Relaxed surfaces of HfNi2Zn3 (P6/mmm)

Miller indices refer to the conventional cell with roughly a = 4.8 Å, c = 4.1 Å. A slab's termination, or an adsorbate's site, needn't be the most stable one. Unless it was free, the lattice is the bulk crystal's, which may come from another functional.

A (11-20) slab (3 Hf, 6 Ni and 9 Zn atoms), relaxed in RPBE with the first 6 atoms held:
18
Lattice="4.1601 0 0 0 8.5793 0 0 0 21.1916" pbc="T T F"
Zn 2.08 0 9.977
Ni 0 1.43 9.977
Hf 0 4.29 9.977
Ni 0 7.149 9.977
Zn 2.08 2.145 11.215
Zn 2.08 6.435 11.215
Zn 2.08 4.29 7.35
Ni 0 2.99 7.755
Ni 0 5.589 7.755
Hf 0 0 7.853
Zn 2.08 1.966 8.405
Zn 2.08 6.614 8.405
Hf 0 0 12.235
Ni 0 2.815 12.435
Ni 0 5.764 12.435
Zn 2.08 4.29 12.767
Zn 2.08 1.572 13.693
Zn 2.08 7.007 13.693

A (11-20) slab (3 Hf, 6 Ni and 9 Zn atoms), relaxed in RPBE with the first 10 atoms held:
18
Lattice="4.1601 0 0 0 8.5793 0 0 0 21.1916" pbc="T T F"
Zn 2.08 4.29 6.1
Ni 0 2.99 6.505
Ni 0 5.589 6.505
Hf 0 0 6.603
Zn 2.08 1.966 7.155
Zn 2.08 6.614 7.155
Zn 2.08 0 8.727
Ni 0 1.43 8.727
Hf 0 4.29 8.727
Ni 0 7.149 8.727
Zn 2.08 2.358 9.818
Zn 2.08 6.221 9.818
Hf 0 0 10.948
Ni 0 2.816 11.167
Ni 0 5.764 11.167
Zn 2.08 4.29 11.634
Zn 2.08 1.598 12.31
Zn 2.08 6.982 12.31

A (11-20) slab (3 Hf, 6 Ni and 9 Zn atoms), relaxed in RPBE with the first 8 atoms held:
18
Lattice="4.1601 0 0 0 8.5793 0 0 0 21.1916" pbc="T T F"
Zn 2.08 1.572 6.249
Zn 2.08 7.007 6.249
Zn 2.08 4.29 7.174
Ni 0 2.815 7.507
Ni 0 5.764 7.507
Hf 0 0 7.707
Zn 2.08 2.145 8.727
Zn 2.08 6.435 8.727
Hf 0 4.29 9.826
Zn 2.08 0 9.918
Ni 0 1.461 9.97
Ni 0 7.119 9.97
Zn 2.08 1.946 11.537
Zn 2.08 6.634 11.537
Hf 0 0 12.073
Ni 0 3.011 12.117
Ni 0 5.569 12.117
Zn 2.08 4.29 12.545

A (11-20) slab with N added as an adsorbate (6 Hf, 1 N, 12 Ni and 18 Zn atoms), relaxed in RPBE with the first 16 atoms held:
37
Lattice="8.3202 0 0 0 8.5793 0 0 0 21.1916" pbc="T T F"
Zn 2.08 1.572 6.249
Zn 6.24 1.572 6.249
Zn 2.08 7.007 6.249
Zn 6.24 7.007 6.249
Zn 2.08 4.29 7.174
Zn 6.24 4.29 7.174
Ni 0 2.815 7.507
Ni 4.16 2.815 7.507
Ni 0 5.764 7.507
Ni 4.16 5.764 7.507
Hf 0 0 7.707
Hf 4.16 0 7.707
Zn 2.08 2.145 8.727
Zn 6.24 2.145 8.727
Zn 2.08 6.435 8.727
Zn 6.24 6.435 8.727
Zn 2.08 0 9.845
Hf 0.214 4.29 9.812
Hf 3.946 4.29 9.812
Zn 6.24 0 9.94
Ni 4.164 1.438 9.986
Ni 8.317 1.438 9.986
Ni 4.164 7.141 9.986
Ni 8.317 7.141 9.986
Zn 2.08 2.069 11.392
Zn 2.08 6.509 11.389
Zn 6.24 1.894 11.62
Zn 6.24 6.683 11.618
Ni 4.187 3.063 12.068
Ni 8.294 3.063 12.068
Ni 4.186 5.517 12.069
Ni 8.294 5.517 12.069
Hf 0.152 -0.001 12.194
Hf 4.008 -0.001 12.194
Zn 2.08 4.289 12.622
Zn 6.24 4.29 12.641
N 2.08 0.003 12.739

A (11-20) slab with N added as an adsorbate (6 Hf, 1 N, 12 Ni and 18 Zn atoms), relaxed in RPBE with the first 20 atoms held:
37
Lattice="8.3202 0 0 0 8.5793 0 0 0 21.1916" pbc="T T F"
Zn 2.08 4.29 6.1
Zn 6.24 4.29 6.1
Ni 0 2.99 6.505
Ni 4.16 2.99 6.505
Ni 0 5.589 6.505
Ni 4.16 5.589 6.505
Hf 0 0 6.603
Hf 4.16 0 6.603
Zn 2.08 1.966 7.155
Zn 6.24 1.966 7.155
Zn 2.08 6.614 7.155
Zn 6.24 6.614 7.155
Zn 2.08 0 8.727
Zn 6.24 0 8.727
Ni 0 1.43 8.727
Ni 4.16 1.43 8.727
Hf 0 4.29 8.727
Hf 4.16 4.29 8.727
Ni 0 7.149 8.727
Ni 4.16 7.149 8.727
Zn 6.24 2.395 9.793
Zn 2.08 2.458 9.783
Zn 2.08 6.122 9.782
Zn 6.24 6.185 9.793
Hf 0.18 0 11.06
Hf 3.98 0 11.06
Ni 4.191 2.86 11.139
Ni 8.289 2.86 11.139
Ni 4.192 5.719 11.139
Ni 8.289 5.719 11.139
Zn 2.08 4.289 11.709
Zn 6.24 4.29 11.689
N 2.08 8.578 11.866
Zn 6.24 1.554 12.226
Zn 6.24 7.025 12.227
Zn 2.08 1.957 12.415
Zn 2.08 6.62 12.416

A (11-21) slab with N added as an adsorbate (8 Hf, 1 N, 16 Ni and 24 Zn atoms), relaxed in RPBE with the first 25 atoms held:
49
Lattice="6.4685 0 0 -1.558 12.8428 0 0 0 23.5123" pbc="T T F"
Zn -1.124 12.344 6.31
Zn 1.317 1.698 7.046
Zn 3.249 11.214 6.959
Zn 4.52 5.361 7.238
Zn 0.128 7.786 7.221
Ni 1.065 12.441 7.446
Ni 0.064 3.957 7.484
Ni 1.82 6.035 7.548
Ni -0.984 10.184 7.49
Hf 4.758 1.603 7.581
Hf 3.663 8.121 7.698
Zn 2.543 3.692 7.92
Zn 1.385 10.079 8.286
Ni 2.797 1.485 9.289
Ni 4.647 3.59 9.312
Zn 2.585 12.129 9.348
Zn 0.605 2.594 9.406
Hf -0.794 12.201 9.418
Zn 3.182 5.598 9.522
Hf -0.081 5.803 9.488
Ni 1.801 7.874 9.492
Zn -0.438 8.906 9.543
Ni 3.691 9.977 9.48
Zn 5.073 1.366 10.433
Zn 4.071 7.726 10.579
Zn 3.004 0.084 11.417
Ni 0.811 1.251 11.536
Zn -0.409 3.564 11.456
Zn 2.086 6.551 11.6
Hf 1.851 9.757 11.568
Zn 4.972 9.825 11.649
Ni 3.811 11.984 11.576
Hf 2.81 3.27 11.676
Ni 4.523 5.519 11.658
Ni -0.119 7.623 11.71
Zn -0.373 11.841 12.733
Zn 0.255 5.422 13.045
N 3.817 2.319 13.197
Hf 5.361 1.042 13.417
Hf 4.431 7.46 13.464
Ni 2.008 11.663 13.497
Ni 0.707 3.044 13.552
Ni 2.708 5.413 13.613
Ni -0.001 9.511 13.58
Zn 2.177 1.088 13.847
Zn 4.773 4.093 13.886
Zn 1.305 7.461 14.003
Zn 4.233 10.662 14.031
Zn 2.139 9.618 14.817

A (11-21) slab with N added as an adsorbate (8 Hf, 1 N, 16 Ni and 24 Zn atoms), relaxed in RPBE with the first 25 atoms held:
49
Lattice="6.4685 0 0 -1.558 12.8428 0 0 0 23.5123" pbc="T T F"
Zn -1.124 12.344 6.31
Zn 1.317 1.698 7.046
Zn 3.249 11.214 6.959
Zn 4.52 5.361 7.238
Zn 0.128 7.786 7.221
Ni 1.065 12.441 7.446
Ni 0.064 3.957 7.484
Ni 1.82 6.035 7.548
Ni -0.984 10.184 7.49
Hf 4.758 1.603 7.581
Hf 3.663 8.121 7.698
Zn 2.543 3.692 7.92
Zn 1.385 10.079 8.286
Ni 2.797 1.485 9.289
Ni 4.647 3.59 9.312
Zn 2.585 12.129 9.348
Zn 0.605 2.594 9.406
Hf -0.794 12.201 9.418
Zn 3.182 5.598 9.522
Hf -0.081 5.803 9.488
Ni 1.801 7.874 9.492
Zn -0.438 8.906 9.543
Ni 3.691 9.977 9.48
Zn 5.073 1.366 10.433
Zn 4.071 7.726 10.579
Zn 3.129 0.204 11.477
Ni 0.885 1.225 11.504
Hf 2.742 3.258 11.496
Zn 5.933 3.473 11.528
Ni 3.889 11.948 11.522
Zn 2.049 6.474 11.596
Hf 1.897 9.755 11.583
Ni 4.484 5.462 11.686
Ni -0.104 7.655 11.713
Zn 5.031 9.835 11.655
Zn -0.257 11.889 12.709
Zn 0.135 5.398 13.161
Hf 5.494 0.962 13.307
Ni 0.901 3.068 13.432
Ni 2.617 5.122 13.537
Hf 4.403 7.581 13.505
Ni 2.107 11.763 13.524
Ni 0.106 9.583 13.574
Zn 2.587 1.327 13.813
N 4.437 5.608 13.838
Zn 1.368 7.48 13.881
Zn 4.684 3.576 13.955
Zn 4.371 10.784 14.073
Zn 2.291 9.631 14.72

A (11-21) slab (8 Hf, 16 Ni and 24 Zn atoms), relaxed in RPBE with the first 25 atoms held:
48
Lattice="6.4685 0 0 -1.558 12.8428 0 0 0 23.5123" pbc="T T F"
Zn -1.124 12.344 6.31
Zn 1.317 1.698 7.046
Zn 3.249 11.214 6.959
Zn 4.52 5.361 7.238
Zn 0.128 7.786 7.221
Ni 1.065 12.441 7.446
Ni 0.064 3.957 7.484
Ni 1.82 6.035 7.548
Ni -0.984 10.184 7.49
Hf 4.758 1.603 7.581
Hf 3.663 8.121 7.698
Zn 2.543 3.692 7.92
Zn 1.385 10.079 8.286
Ni 2.797 1.485 9.289
Ni 4.647 3.59 9.312
Zn 2.585 12.129 9.348
Zn 0.605 2.594 9.406
Hf -0.794 12.201 9.418
Zn 3.182 5.598 9.522
Hf -0.081 5.803 9.488
Ni 1.801 7.874 9.492
Zn -0.438 8.906 9.543
Ni 3.691 9.977 9.48
Zn 5.073 1.366 10.433
Zn 4.071 7.726 10.579
Zn 3.111 0.19 11.472
Ni 0.875 1.222 11.524
Hf 2.748 3.304 11.52
Zn 5.951 3.489 11.493
Ni 3.895 11.963 11.537
Zn 2.076 6.513 11.613
Hf 1.891 9.755 11.579
Ni 4.496 5.501 11.697
Ni -0.125 7.608 11.721
Zn 4.996 9.808 11.668
Zn -0.26 11.854 12.717
Zn 0.134 5.393 13.083
Hf 5.486 0.968 13.321
Hf 4.395 7.472 13.441
Ni 0.843 3.051 13.463
Ni 2.612 5.144 13.527
Ni 2.107 11.739 13.513
Ni 0.062 9.493 13.562
Zn 2.571 1.331 13.785
Zn 4.608 3.72 13.777
Zn 1.347 7.38 13.981
Zn 4.352 10.733 14.062
Zn 2.265 9.565 14.67
